Relaxed surfaces of AgAlSeS (Cc)

Miller indices refer to the conventional cell with roughly a = 8.3 Å, b = 8.3 Å, c = 6.8 Å, beta = 127.1°. A slab's termination, or an adsorbate's site, needn't be the most stable one. Unless it was free, the lattice is the bulk crystal's, which may come from another functional.

A (110) slab (6 Ag, 6 Al, 6 S and 6 Se atoms), relaxed in r2SCAN with the first 10 atoms held:
24
Lattice="5.8662 0 0 -2.8629 6.0331 0 0 0 29.0949" pbc="T T F"
Se 2.19 5.586 11.572
Ag 3.829 3.633 12.362
Se 1.979 1.79 13.015
Ag 0.737 5.862 13.821
S -0.749 3.93 14.557
Al 0.677 2.218 14.969
S 5.389 0.363 15.576
Al -2.166 4.565 16.21
Se 2.183 2.799 16.733
Ag 3.821 0.846 17.523
Se 1.614 4.425 7.586
Ag -2.312 5.826 8.133
Ag 3.375 3.067 8.965
S 2.256 0.781 9.462
Al 0.765 4.97 9.711
S -0.453 3.156 10.416
Al 0.71 1.311 11.054
Se -0.898 5.035 18.173
Ag 0.863 3.227 19.055
S 5.213 1.229 19.641
Al -2.159 5.462 20.174
Al 3.339 1.67 20.736
S 2.504 3.699 20.91
Se 2.223 0.021 21.869

A (010) slab (6 Ag, 6 Al, 6 S and 6 Se atoms), relaxed in r2SCAN:
24
Lattice="6.6779 0 0 -1.648 6.5906 0 0 0 25.0484" pbc="T T F"
Se 2.402 1.094 6.743
S 4.748 3.999 7.577
Ag -1.228 6.451 7.812
Al 2.785 3.002 7.94
Ag 3.065 0.327 9.154
S 1.373 4.196 9.199
Al -0.759 3.418 9.399
Se 5.658 1.049 9.665
Ag 2.486 3.29 11.327
Se 4.95 4.322 11.403
Al 0.019 0.113 11.602
S 2.2 0.75 11.599
Al 3.358 0.113 13.446
S 5.539 0.75 13.45
Se 1.611 4.322 13.646
Ag 5.825 3.29 13.722
Se 2.319 1.049 15.384
Al 2.58 3.418 15.65
S 4.712 4.196 15.849
Ag 6.404 0.327 15.895
Al -0.554 3.002 17.108
Ag 2.111 6.451 17.236
S 1.409 3.999 17.472
Se 5.741 1.094 18.306

A (110) slab (6 Ag, 6 Al, 6 S and 6 Se atoms), relaxed in r2SCAN with the first 10 atoms held:
24
Lattice="5.8662 0 0 -2.8629 6.0331 0 0 0 29.1488" pbc="T T F"
Ag 3.607 2.616 11.625
S 2.122 0.684 12.362
Al 0.684 5.006 12.774
S -0.469 3.15 13.381
Al 0.704 1.32 14.014
Se 2.19 5.586 14.538
Ag 3.829 3.633 15.328
Se 1.979 1.79 15.982
Ag 0.737 5.862 16.787
S -0.749 3.93 17.523
S 2.164 3.464 7.252
S -0.506 5.859 8.062
Al 3.201 1.851 8.25
Al 0.738 4.134 8.809
Se -0.703 2.265 9.443
Ag 0.948 0.245 10.116
Se 1.975 4.578 10.825
Al 0.676 2.229 17.927
S 5.418 0.345 18.519
Al -2.081 4.606 19.27
Se 2.335 2.683 19.608
Ag 3.462 0.295 20.056
Ag 0.566 3.652 21.029
Se -1.31 5.18 21.421

A (11-1) slab (6 Ag, 6 Al, 6 S and 6 Se atoms), relaxed in r2SCAN with the first 8 atoms held:
24
Lattice="5.8662 0 0 -2.8706 6.0974 0 0 0 28.7578" pbc="T T F"
Ag -2.267 4.896 12.307
S 2.393 0.569 12.789
Ag 0.825 2.474 13.417
S 2.114 4.491 14.335
Al 3.567 0.131 14.676
Se 4.842 2.047 15.326
Al 3.539 3.929 16.003
Se -0.821 5.731 16.451
S -0.193 3.846 7.477
Ag 3.773 2.553 7.998
Ag -1.799 5.356 8.642
S 2.034 1.556 9.273
Al 0.634 3.38 9.473
Se 1.964 5.271 10.203
Al 3.552 1.069 10.908
Se -0.798 2.86 11.351
Ag 0.587 1.684 17.448
S 2.392 3.451 17.89
Ag 0.618 5.136 18.629
S 4.855 1.153 19.335
Al 3.53 2.997 19.814
Al 0.89 0.789 20.405
Se -1.01 4.782 20.674
Se 1.988 2.468 21.507

A (20-1) slab (6 Ag, 6 Al, 6 S and 6 Se atoms), relaxed in r2SCAN with the first 8 atoms held:
24
Lattice="6.7393 0 0 -1.6263 6.5401 0 0 0 25.101" pbc="T T F"
Se 5.535 4.737 11.345
Al 5.338 2.361 11.474
Ag 1.27 5.765 11.602
S 3.163 1.756 11.684
Se -0.211 1.638 13.417
Al 2.047 2.402 13.546
Ag 4.501 5.529 13.674
S 2.109 4.66 13.756
Se 2.86 1.495 6.814
S -1.132 5.087 7.556
Ag 4.908 2.611 7.906
Al 0.829 6.081 7.917
Ag 2.141 2.051 9.274
Se 2.281 4.84 9.3
Al 4.51 5.721 9.405
S 6.316 1.431 9.655
Se 3.099 1.387 15.424
Al 1.176 5.556 15.633
S -0.981 4.822 15.816
Ag 5.671 2.142 15.96
Al 4.402 6.006 17.142
Ag 1.615 2.472 17.291
Se 2.32 4.999 17.645
S 6.408 1.292 18.204
